Relaxed structures from a DFT study of Si substituting for Ti at the coincidence interface of C54 TiSi2(001) with Ti-terminated TiN(111)

They can include metastable forms and reference structures, such as a clean host or a free molecule. Learned potentials proposed many of the starting structures, and made any amorphous part.

A periodic cell (N57Si85Ti117), relaxed in r2SCAN with the first 59 atoms held:
259
Lattice="11.873 4.1324 0 2.3153 12.3972 0 -0.4881 -0.3071 22.7451" pbc="T T T"
N 1.489 0.721 18.71
N 5.993 2.881 18.668
N 3.136 3.07 18.7
N 7.623 5.269 18.695
N 4.684 5.479 18.718
N 9.222 7.666 18.739
N 3.45 8.088 18.72
N 10.833 10.036 18.676
N 7.937 10.29 18.726
N 2.166 10.709 18.737
N 12.441 12.46 18.709
N 9.554 12.662 18.678
N 6.671 12.865 18.701
N 11.152 15.067 18.676
N 10.489 5.062 18.759
N 1.853 5.725 18.753
N 12.097 7.457 18.769
N 6.315 7.886 18.763
N 5.061 10.464 18.775
Ti 6.109 4.567 19.762
Ti 10.93 11.698 19.77
Ti 0.026 -0.016 19.913
Ti 4.564 2.109 19.883
Ti 1.655 2.391 19.912
Ti 8.968 4.285 19.94
Ti 7.717 6.919 19.888
Ti 4.81 7.104 19.927
Ti 12.232 9.164 19.925
Ti 9.324 9.356 19.869
Ti 3.497 9.743 19.923
Ti 8.077 11.992 19.931
Ti 5.141 12.143 19.874
Ti 12.467 14.15 19.894
Ti 9.672 14.332 19.906
Ti 3.227 4.673 19.955
Ti 10.572 6.721 20.025
Ti 1.941 7.447 19.95
Ti 6.492 9.552 20.028
Si 1.203 1.204 22.134
Si 3.486 2.709 22.093
Si 8.522 5.519 22.101
Si 6.182 6.657 22.086
Si 1.659 9.376 22.079
Si 10.833 9.557 22.088
Si 8.543 10.79 22.101
Si 3.856 11.013 22.117
Si 8.488 13.602 22.071
Si 10.798 15.091 22.109
Si 3.765 5.577 22.229
Si 1.316 6.602 22.236
Ti 6.071 3.892 22.257
Ti 1.279 3.96 22.319
Ti 10.782 3.991 22.339
Ti 3.899 8.213 22.34
Ti 8.494 8.15 22.325
Ti 6.212 12.269 22.303
Ti 10.915 12.4 22.256
Si 10.831 6.714 22.496
Si 6.184 9.599 22.482
Ti 5.427 2.253 1.525
Ti 12.562 14.645 1.53
Si 7.87 3.649 1.591
Si 3.086 3.662 1.62
Si 5.376 4.998 1.608
Ti 7.812 6.374 1.62
Si 3.042 9.102 1.642
Ti 10.191 10.51 1.601
Si 3.073 11.884 1.623
Si 7.855 11.861 1.645
Si 12.618 11.91 1.589
Si 5.356 13.26 1.593
Si 10.12 13.254 1.583
Ti 0.715 2.218 1.716
Si 10.138 5.016 1.696
Ti 3.057 6.38 1.68
Si 5.49 7.762 1.703
Si 10.178 7.764 1.726
Si 7.81 9.11 1.715
Si 12.509 9.115 1.681
Ti 5.401 10.532 1.703
Ti 3.096 2.243 3.74
Si 5.516 3.627 3.744
Si 10.252 11.924 3.733
Si 7.76 13.267 3.72
Si 12.515 13.272 3.733
Si 0.679 0.812 3.822
Si 0.749 3.648 3.79
Si 10.276 3.62 3.778
Si 3.071 4.974 3.776
Si 7.797 4.958 3.784
Ti 5.472 6.353 3.802
Ti 10.219 6.359 3.839
Si 7.877 7.748 3.813
Si 3.116 7.765 3.789
Si 5.434 9.114 3.807
Si 10.193 9.135 3.795
Ti 3.064 10.51 3.795
Ti 7.84 10.514 3.799
Ti 12.58 10.537 3.756
Si 5.477 11.932 3.794
Ti 10.171 14.645 3.755
Si 1.913 5.676 5.844
Ti 9.016 12.591 5.844
Si 4.341 1.581 5.854
Si 1.869 2.86 5.881
Si 6.631 2.937 5.919
Ti 4.273 4.304 5.929
Ti 9.056 4.317 5.942
Si 4.243 7.052 5.915
Ti 6.646 8.413 5.929
Ti 11.419 8.424 5.923
Ti 1.887 8.472 5.881
Si 4.284 9.819 5.914
Si 9.059 9.79 5.895
Si 6.61 11.175 5.889
Si 11.379 11.2 5.899
Ti 4.255 12.563 5.938
Si 11.434 13.987 5.902
Si 6.72 5.682 5.951
Si 11.493 5.681 5.979
Si 8.995 7.029 5.969
Si 13.714 15.316 5.987
Si 1.904 7.041 7.884
Si 9.112 11.172 7.923
Si 4.266 2.885 8.045
Ti 1.932 4.255 7.957
Ti 4.31 8.436 8.042
Si 6.732 9.829 8.01
Si 11.501 9.846 7.99
Si 4.298 11.136 8.05
Ti 6.626 12.587 7.976
Si 9.087 13.932 7.986
Si 1.977 1.585 8.066
Si 4.239 5.731 8.097
Si 9.142 5.71 8.108
Si 6.573 7.029 8.09
Si 11.466 7.05 8.143
Ti 9.091 8.443 8.1
Si 1.977 9.787 8.12
Ti 11.446 12.59 8.097
Si 11.325 15.322 8.072
Ti 6.616 4.323 8.162
Ti 11.488 4.3 8.222
Si 8.003 11.874 9.863
Ti 5.631 2.255 10.077
Ti 2.365 5.988 10.057
Ti 10.327 10.504 10.115
Ti 5.593 10.57 10.12
Ti 7.813 6.259 10.166
Ti 12.525 14.767 10.166
Si 0.672 1.328 10.332
Si 3.184 3.397 10.268
Si 7.858 3.594 10.324
Si 0.688 3.88 10.261
Si 10.112 5.008 10.35
Si 5.79 7.987 10.255
Si 3.16 11.212 10.318
Si 4.976 5.191 10.368
Si 9.924 7.908 10.401
Si 3.29 8.505 10.395
Si 7.912 9.306 10.38
Si 5.964 13.108 10.414
Si 10.17 13.136 10.353
Si 12.464 12.169 10.474
Ti 4.821 7.111 12.445
Ti 8.052 11.958 12.369
Ti -0.069 -0.004 12.528
Ti 4.41 2.161 12.492
Ti 1.584 2.406 12.459
Ti 8.986 4.324 12.535
Ti 6.173 4.527 12.511
Ti 3.24 4.78 12.489
Ti 10.575 6.678 12.482
Ti 1.979 7.407 12.525
Ti 12.181 9.153 12.497
Ti 3.561 9.812 12.54
Ti 5.104 12.141 12.541
Ti 9.676 14.388 12.502
Ti 9.336 9.335 12.603
Ti 6.436 9.521 12.557
Ti 10.938 11.75 12.589
Ti 7.723 6.987 12.657
Ti 12.547 14.079 12.666
N 2.953 1.435 13.704
N 0.103 1.66 13.718
N 7.496 3.609 13.75
N 4.603 3.834 13.676
N 1.708 4.059 13.669
N 9.103 6.01 13.744
N 6.207 6.214 13.697
N 3.333 6.439 13.706
N 10.719 8.375 13.711
N 4.939 8.807 13.707
N 2.091 9.042 13.739
N 12.339 10.799 13.714
N 9.419 11.019 13.711
N 6.553 11.222 13.679
N 3.643 11.455 13.748
N 11.029 13.405 13.749
N 8.156 13.611 13.669
N 7.826 8.636 13.77
N 12.665 15.783 13.762
Ti 1.478 0.715 14.936
Ti 5.964 2.888 14.902
Ti 3.086 3.11 14.924
Ti 7.591 5.279 14.949
Ti 4.726 5.496 14.916
Ti 1.828 5.705 14.924
Ti 12.091 7.461 14.93
Ti 3.45 8.105 14.95
Ti 10.835 10.058 14.936
Ti 7.93 10.285 14.943
Ti 5.05 10.49 14.94
Ti 9.545 12.672 14.92
Ti 6.667 12.878 14.903
Ti 10.472 5.063 14.953
Ti 9.224 7.689 14.98
Ti 6.323 7.883 14.969
Ti 2.19 10.715 14.971
Ti 12.446 12.446 14.966
Ti 11.161 15.063 14.967
N -0.014 -0.006 16.235
N 4.473 2.151 16.184
N 1.599 2.381 16.214
N 8.988 4.345 16.222
N 6.091 4.55 16.196
N 3.212 4.767 16.202
N 10.606 6.724 16.232
N 7.718 6.946 16.232
N 4.827 7.156 16.224
N 1.956 7.373 16.221
N 12.214 9.115 16.214
N 9.323 9.333 16.227
N 6.438 9.548 16.232
N 3.569 9.763 16.235
N 10.932 11.725 16.207
N 8.04 11.949 16.203
N 5.177 12.159 16.209
N 12.559 14.123 16.232
N 9.661 14.334 16.2
Ti 2.981 1.43 17.482
Ti 0.112 1.661 17.523
Ti 7.486 3.61 17.461
Ti 4.589 3.826 17.463
Ti 1.722 4.045 17.51
Ti 9.101 5.998 17.516
Ti 6.204 6.219 17.484
Ti 3.339 6.422 17.502
Ti 10.724 8.386 17.51
Ti 7.814 8.603 17.528
Ti 4.95 8.83 17.533
Ti 2.057 9.043 17.503
Ti 12.333 10.779 17.478
Ti 9.433 10.986 17.463
Ti 6.558 11.209 17.511
Ti 3.681 11.437 17.498
Ti 11.056 13.396 17.476
Ti 8.18 13.608 17.469
Ti 12.682 15.792 17.519

A periodic cell (N57Si85Ti117), relaxed in r2SCAN with the first 59 atoms held:
259
Lattice="11.873 4.1324 0 2.3153 12.3972 0 -0.4881 -0.3071 22.7451" pbc="T T T"
N 1.489 0.721 18.71
N 5.993 2.881 18.668
N 3.136 3.07 18.7
N 7.623 5.269 18.695
N 4.684 5.479 18.718
N 9.222 7.666 18.739
N 3.45 8.088 18.72
N 10.833 10.036 18.676
N 7.937 10.29 18.726
N 2.166 10.709 18.737
N 12.441 12.46 18.709
N 9.554 12.662 18.678
N 6.671 12.865 18.701
N 11.152 15.067 18.676
N 10.489 5.062 18.759
N 1.853 5.725 18.753
N 12.097 7.457 18.769
N 6.315 7.886 18.763
N 5.061 10.464 18.775
Ti 6.109 4.567 19.762
Ti 10.93 11.698 19.77
Ti 0.026 -0.016 19.913
Ti 4.564 2.109 19.883
Ti 1.655 2.391 19.912
Ti 8.968 4.285 19.94
Ti 7.717 6.919 19.888
Ti 4.81 7.104 19.927
Ti 12.232 9.164 19.925
Ti 9.324 9.356 19.869
Ti 3.497 9.743 19.923
Ti 8.077 11.992 19.931
Ti 5.141 12.143 19.874
Ti 12.467 14.15 19.894
Ti 9.672 14.332 19.906
Ti 3.227 4.673 19.955
Ti 10.572 6.721 20.025
Ti 1.941 7.447 19.95
Ti 6.492 9.552 20.028
Si 1.203 1.204 22.134
Si 3.486 2.709 22.093
Si 8.522 5.519 22.101
Si 6.182 6.657 22.086
Si 1.659 9.376 22.079
Si 10.833 9.557 22.088
Si 8.543 10.79 22.101
Si 3.856 11.013 22.117
Si 8.488 13.602 22.071
Si 10.798 15.091 22.109
Si 3.765 5.577 22.229
Si 1.316 6.602 22.236
Ti 6.071 3.892 22.257
Ti 1.279 3.96 22.319
Ti 10.782 3.991 22.339
Ti 3.899 8.213 22.34
Ti 8.494 8.15 22.325
Ti 6.212 12.269 22.303
Ti 10.915 12.4 22.256
Si 10.831 6.714 22.496
Si 6.184 9.599 22.482
Ti 5.435 2.286 1.524
Ti 12.57 14.68 1.535
Si 3.094 3.698 1.627
Si 7.877 3.687 1.594
Si 5.382 5.027 1.609
Ti 7.818 6.407 1.621
Si 3.048 9.134 1.641
Ti 10.197 10.545 1.599
Si 3.078 11.921 1.628
Si 7.86 11.899 1.645
Si 12.623 11.941 1.596
Si 5.363 13.297 1.593
Si 10.13 13.291 1.581
Ti 0.721 2.257 1.721
Si 10.142 5.054 1.692
Ti 3.065 6.413 1.685
Si 5.494 7.795 1.707
Si 10.187 7.804 1.721
Si 7.821 9.145 1.715
Si 12.516 9.152 1.685
Ti 5.408 10.567 1.701
Si 5.51 3.668 3.742
Si 10.241 11.967 3.73
Si 7.749 13.315 3.72
Si 12.517 13.318 3.737
Si 0.67 0.864 3.823
Ti 3.08 2.289 3.752
Si 0.743 3.689 3.8
Si 10.258 3.673 3.781
Si 3.053 5.021 3.793
Si 7.786 5.006 3.807
Ti 5.464 6.388 3.803
Ti 10.21 6.411 3.831
Si 3.114 7.808 3.794
Si 7.861 7.788 3.81
Si 5.427 9.159 3.808
Si 10.181 9.185 3.785
Ti 3.056 10.553 3.791
Ti 7.826 10.564 3.793
Ti 12.582 10.58 3.774
Si 5.464 11.974 3.795
Ti 10.167 14.69 3.755
Ti 9.007 12.655 5.84
Si 4.349 1.66 5.855
Si 1.872 2.95 5.903
Si 6.644 3.007 5.931
Ti 4.295 4.376 5.92
Si 1.935 5.775 5.895
Si 4.255 7.115 5.917
Si 8.964 7.104 5.949
Ti 1.889 8.531 5.893
Ti 6.644 8.483 5.931
Ti 11.388 8.499 5.904
Si 4.298 9.893 5.918
Si 9.046 9.875 5.89
Si 6.6 11.246 5.892
Si 11.356 11.277 5.878
Ti 4.249 12.639 5.934
Si 11.42 14.045 5.898
Si 13.705 15.402 5.944
Ti 9.046 4.395 5.974
Si 6.717 5.778 5.994
Si 11.454 5.756 5.968
Si 9.041 11.26 7.931
Ti 1.942 4.358 7.994
Si 1.869 7.14 8.004
Si 11.341 7.151 8.049
Ti 4.329 8.496 8.046
Si 6.7 9.905 8.027
Si 11.45 9.924 7.978
Ti 6.6 12.679 7.961
Si 9.071 13.996 7.985
Si 1.951 1.621 8.099
Si 4.253 2.98 8.051
Si 4.34 5.786 8.064
Ti 9.066 8.565 8.082
Si 1.957 9.894 8.061
Si 4.227 11.242 8.064
Ti 11.405 12.644 8.065
Si 11.349 15.351 8.086
Ti 6.646 4.361 8.204
Ti 11.407 4.385 8.167
Si 9.041 5.877 8.164
Si 6.705 7.135 8.185
Si 7.881 11.978 9.891
Si 12.608 9.192 9.987
Ti 5.573 2.234 10.095
Ti 0.601 2.344 10.135
Ti 3.034 6.443 10.114
Si 3.058 9.098 10.146
Ti 10.224 10.566 10.087
Ti 5.534 10.662 10.115
Ti 12.659 14.821 10.169
Si 7.907 3.311 10.31
Si 2.923 3.511 10.323
Si 7.617 5.703 10.31
Si 5.444 8.073 10.336
Si 3.301 11.917 10.346
Si 10.169 13.123 10.349
Si 5.59 13.35 10.316
Si 5.01 4.876 10.351
Si 10.316 5.056 10.422
Si 10.371 8.034 10.412
Si 7.851 9.453 10.383
Si 12.525 12.074 10.356
Ti 12.15 9.077 12.437
Ti 8.077 11.898 12.382
Ti 4.45 2.142 12.53
Ti 8.993 4.311 12.503
Ti 6.187 4.496 12.542
Ti 3.271 4.776 12.537
Ti 10.621 6.672 12.538
Ti 7.723 6.945 12.499
Ti 4.81 7.089 12.545
Ti 1.959 7.399 12.521
Ti 9.333 9.289 12.55
Ti 6.419 9.494 12.519
Ti 3.563 9.844 12.472
Ti 5.133 12.139 12.537
Ti 9.681 14.341 12.523
Ti -0.077 0.005 12.588
Ti 1.661 2.372 12.563
Ti 10.939 11.733 12.554
Ti 12.544 14.075 12.659
N 2.986 1.405 13.741
N 0.124 1.654 13.746
N 7.508 3.58 13.749
N 4.619 3.814 13.705
N 1.726 4.049 13.681
N 9.092 5.994 13.703
N 6.235 6.198 13.68
N 3.322 6.427 13.738
N 10.716 8.362 13.728
N 7.82 8.591 13.729
N 4.928 8.796 13.696
N 2.1 9.039 13.711
N 12.337 10.76 13.679
N 9.434 10.98 13.694
N 6.559 11.195 13.674
N 3.655 11.443 13.744
N 11.036 13.38 13.746
N 8.163 13.583 13.683
N 12.662 15.766 13.762
Ti 5.974 2.871 14.922
Ti 3.108 3.088 14.947
Ti 7.601 5.273 14.93
Ti 4.73 5.483 14.938
Ti 1.836 5.695 14.921
Ti 12.104 7.444 14.942
Ti 9.213 7.66 14.945
Ti 6.326 7.86 14.947
Ti 3.442 8.097 14.943
Ti 10.84 10.048 14.918
Ti 7.933 10.265 14.92
Ti 5.057 10.468 14.93
Ti 12.448 12.433 14.95
Ti 9.55 12.652 14.914
Ti 6.675 12.858 14.912
Ti 1.485 0.7 14.959
Ti 10.472 5.053 14.962
Ti 2.19 10.693 14.967
Ti 11.172 15.049 14.967
N -0.015 -0.016 16.237
N 4.484 2.138 16.199
N 1.605 2.374 16.23
N 8.985 4.335 16.223
N 6.1 4.542 16.201
N 3.215 4.763 16.21
N 10.604 6.718 16.23
N 7.721 6.935 16.221
N 4.829 7.154 16.222
N 1.954 7.367 16.22
N 12.213 9.111 16.213
N 9.325 9.318 16.209
N 6.443 9.534 16.22
N 3.571 9.759 16.233
N 10.936 11.71 16.202
N 8.049 11.923 16.2
N 5.184 12.142 16.217
N 12.563 14.113 16.228
N 9.669 14.319 16.201
Ti 2.984 1.425 17.489
Ti 0.112 1.657 17.53
Ti 7.49 3.606 17.464
Ti 4.592 3.824 17.471
Ti 1.722 4.044 17.515
Ti 9.101 5.996 17.514
Ti 6.208 6.217 17.48
Ti 3.34 6.422 17.506
Ti 10.721 8.383 17.506
Ti 7.816 8.597 17.516
Ti 4.952 8.827 17.53
Ti 2.057 9.039 17.501
Ti 12.332 10.775 17.477
Ti 9.436 10.978 17.461
Ti 6.561 11.2 17.51
Ti 3.682 11.431 17.498
Ti 11.059 13.389 17.473
Ti 8.183 13.598 17.47
Ti 12.684 15.788 17.519

A periodic cell (N57Si85Ti117), relaxed in r2SCAN with the first 59 atoms held:
259
Lattice="11.873 4.1324 0 2.3153 12.3972 0 -0.4881 -0.3071 22.7451" pbc="T T T"
N 1.489 0.721 18.71
N 5.993 2.881 18.668
N 3.136 3.07 18.7
N 7.623 5.269 18.695
N 4.684 5.479 18.718
N 9.222 7.666 18.739
N 3.45 8.088 18.72
N 10.833 10.036 18.676
N 7.937 10.29 18.726
N 2.166 10.709 18.737
N 12.441 12.46 18.709
N 9.554 12.662 18.678
N 6.671 12.865 18.701
N 11.152 15.067 18.676
N 10.489 5.062 18.759
N 1.853 5.725 18.753
N 12.097 7.457 18.769
N 6.315 7.886 18.763
N 5.061 10.464 18.775
Ti 6.109 4.567 19.762
Ti 10.93 11.698 19.77
Ti 0.026 -0.016 19.913
Ti 4.564 2.109 19.883
Ti 1.655 2.391 19.912
Ti 8.968 4.285 19.94
Ti 7.717 6.919 19.888
Ti 4.81 7.104 19.927
Ti 12.232 9.164 19.925
Ti 9.324 9.356 19.869
Ti 3.497 9.743 19.923
Ti 8.077 11.992 19.931
Ti 5.141 12.143 19.874
Ti 12.467 14.15 19.894
Ti 9.672 14.332 19.906
Ti 3.227 4.673 19.955
Ti 10.572 6.721 20.025
Ti 1.941 7.447 19.95
Ti 6.492 9.552 20.028
Si 1.203 1.204 22.134
Si 3.486 2.709 22.093
Si 8.522 5.519 22.101
Si 6.182 6.657 22.086
Si 1.659 9.376 22.079
Si 10.833 9.557 22.088
Si 8.543 10.79 22.101
Si 3.856 11.013 22.117
Si 8.488 13.602 22.071
Si 10.798 15.091 22.109
Si 3.765 5.577 22.229
Si 1.316 6.602 22.236
Ti 6.071 3.892 22.257
Ti 1.279 3.96 22.319
Ti 10.782 3.991 22.339
Ti 3.899 8.213 22.34
Ti 8.494 8.15 22.325
Ti 6.212 12.269 22.303
Ti 10.915 12.4 22.256
Si 10.831 6.714 22.496
Si 6.184 9.599 22.482
Ti 5.433 2.273 1.525
Ti 12.567 14.664 1.533
Si 3.093 3.685 1.632
Si 7.872 3.67 1.593
Si 5.375 5.011 1.608
Ti 7.813 6.395 1.62
Si 3.045 9.118 1.637
Ti 10.193 10.531 1.602
Si 3.075 11.911 1.619
Si 7.856 11.888 1.648
Si 12.618 11.925 1.599
Si 5.362 13.289 1.6
Si 10.123 13.277 1.582
Ti 0.719 2.245 1.721
Si 10.139 5.042 1.691
Ti 3.06 6.396 1.685
Si 5.489 7.781 1.698
Si 10.185 7.789 1.723
Si 7.817 9.133 1.714
Si 12.511 9.136 1.69
Ti 5.403 10.558 1.698
Si 5.505 3.653 3.749
Si 10.238 11.951 3.735
Si 7.748 13.299 3.728
Si 12.512 13.297 3.746
Si 0.677 0.848 3.816
Ti 3.08 2.276 3.768
Si 0.743 3.67 3.81
Si 10.261 3.65 3.773
Si 3.047 5.003 3.807
Si 7.788 4.987 3.788
Ti 5.464 6.374 3.788
Ti 10.205 6.39 3.835
Si 3.104 7.798 3.785
Si 7.865 7.772 3.809
Si 5.423 9.142 3.794
Si 10.178 9.164 3.791
Ti 3.052 10.54 3.775
Ti 7.828 10.545 3.798
Ti 12.582 10.556 3.779
Si 5.463 11.961 3.789
Ti 10.164 14.671 3.757
Si 4.345 1.648 5.875
Si 1.874 2.94 5.941
Si 6.629 2.972 5.927
Ti 9.04 4.343 5.942
Ti 4.277 4.364 5.946
Si 11.465 5.704 5.946
Si 1.929 5.753 5.937
Si 4.226 7.089 5.878
Ti 1.888 8.499 5.901
Ti 6.633 8.455 5.917
Ti 11.392 8.473 5.91
Si 9.051 9.844 5.897
Si 4.285 9.887 5.879
Si 6.605 11.227 5.888
Si 11.362 11.264 5.88
Ti 4.255 12.618 5.933
Ti 9.006 12.628 5.856
Si 11.427 14.025 5.908
Si 6.69 5.713 5.956
Si 8.965 7.061 5.958
Si 13.703 15.364 5.951
Si 9.049 11.219 7.948
Si 11.347 7.069 8.015
Ti 4.319 8.514 7.965
Si 6.707 9.887 7.995
Si 11.45 9.937 7.961
Ti 6.621 12.639 7.968
Si 9.075 13.969 8.01
Si 1.976 1.585 8.096
Si 4.235 2.989 8.093
Ti 1.888 4.35 8.102
Si 9.059 5.732 8.113
Si 4.228 5.838 8.084
Si 1.964 7.102 8.086
Si 6.583 7.092 8.081
Ti 9.025 8.479 8.093
Si 1.981 9.852 8.086
Si 4.251 11.2 8.052
Ti 11.439 12.609 8.089
Si 11.321 15.345 8.102
Ti 11.442 4.338 8.167
Ti 6.589 4.356 8.183
Si 12.084 8.774 9.929
Si 7.895 11.92 9.907
Ti 0.593 2.141 10.148
Ti 5.579 2.269 10.098
Ti 10.199 10.505 10.118
Ti 5.562 10.594 10.109
Ti 7.733 6.252 10.173
Si 5.611 7.993 10.197
Si 3.152 8.863 10.179
Ti 12.661 14.811 10.169
Si 7.88 3.562 10.324
Si 5.066 5.428 10.331
Si 3.325 11.74 10.34
Si 10.125 13.149 10.337
Si 5.696 13.22 10.326
Si 2.985 3.293 10.394
Si 10.139 5.077 10.372
Si 2.298 5.723 10.41
Si 9.888 7.811 10.416
Si 7.844 9.232 10.36
Si 12.407 12.159 10.403
Ti 12.191 9.108 12.434
Ti 8.069 11.931 12.396
Ti -0.092 0.009 12.546
Ti 4.435 2.14 12.527
Ti 8.982 4.32 12.534
Ti 6.168 4.521 12.476
Ti 3.283 4.769 12.524
Ti 10.585 6.664 12.524
Ti 4.866 7.111 12.461
Ti 1.977 7.385 12.45
Ti 6.43 9.498 12.529
Ti 3.553 9.83 12.459
Ti 5.122 12.122 12.536
Ti 9.675 14.376 12.501
Ti 1.633 2.374 12.595
Ti 9.337 9.313 12.59
Ti 10.936 11.727 12.568
Ti 7.741 6.97 12.665
Ti 12.537 14.069 12.654
N 2.977 1.401 13.733
N 7.492 3.603 13.743
N 4.627 3.809 13.692
N 1.725 4.057 13.679
N 6.216 6.202 13.711
N 3.344 6.438 13.685
N 10.726 8.369 13.717
N 4.93 8.804 13.681
N 2.094 9.032 13.694
N 12.348 10.773 13.675
N 9.428 11 13.708
N 6.557 11.201 13.679
N 3.642 11.445 13.735
N 11.027 13.386 13.736
N 8.166 13.595 13.679
N 0.11 1.65 13.752
N 9.105 5.993 13.761
N 7.828 8.626 13.767
N 12.663 15.769 13.759
Ti 5.974 2.876 14.908
Ti 3.099 3.09 14.948
Ti 4.729 5.485 14.919
Ti 1.833 5.699 14.912
Ti 12.099 7.453 14.941
Ti 3.442 8.096 14.917
Ti 10.846 10.053 14.918
Ti 7.933 10.273 14.938
Ti 5.052 10.474 14.923
Ti 12.449 12.437 14.944
Ti 9.553 12.661 14.92
Ti 6.669 12.866 14.914
Ti 1.483 0.694 14.955
Ti 10.472 5.05 14.966
Ti 7.595 5.268 14.952
Ti 9.219 7.677 14.984
Ti 6.324 7.881 14.966
Ti 2.19 10.699 14.956
Ti 11.168 15.05 14.962
N -0.014 -0.021 16.238
N 4.482 2.142 16.197
N 1.603 2.375 16.227
N 8.985 4.334 16.226
N 6.091 4.546 16.2
N 3.214 4.767 16.203
N 10.608 6.719 16.236
N 7.718 6.941 16.234
N 4.824 7.154 16.215
N 1.958 7.37 16.209
N 12.218 9.114 16.213
N 9.33 9.329 16.223
N 6.439 9.542 16.23
N 3.57 9.756 16.224
N 10.939 11.716 16.201
N 8.049 11.936 16.207
N 5.181 12.144 16.215
N 12.562 14.113 16.223
N 9.666 14.325 16.202
Ti 2.983 1.426 17.489
Ti 0.113 1.658 17.528
Ti 7.487 3.607 17.463
Ti 4.591 3.824 17.465
Ti 1.725 4.047 17.514
Ti 9.102 5.997 17.521
Ti 6.204 6.219 17.483
Ti 3.339 6.424 17.498
Ti 10.726 8.385 17.509
Ti 7.815 8.6 17.528
Ti 4.949 8.827 17.528
Ti 2.058 9.039 17.494
Ti 12.336 10.778 17.472
Ti 9.437 10.982 17.463
Ti 6.558 11.203 17.511
Ti 3.681 11.431 17.497
Ti 11.06 13.391 17.473
Ti 8.182 13.603 17.471
Ti 12.683 15.786 17.517
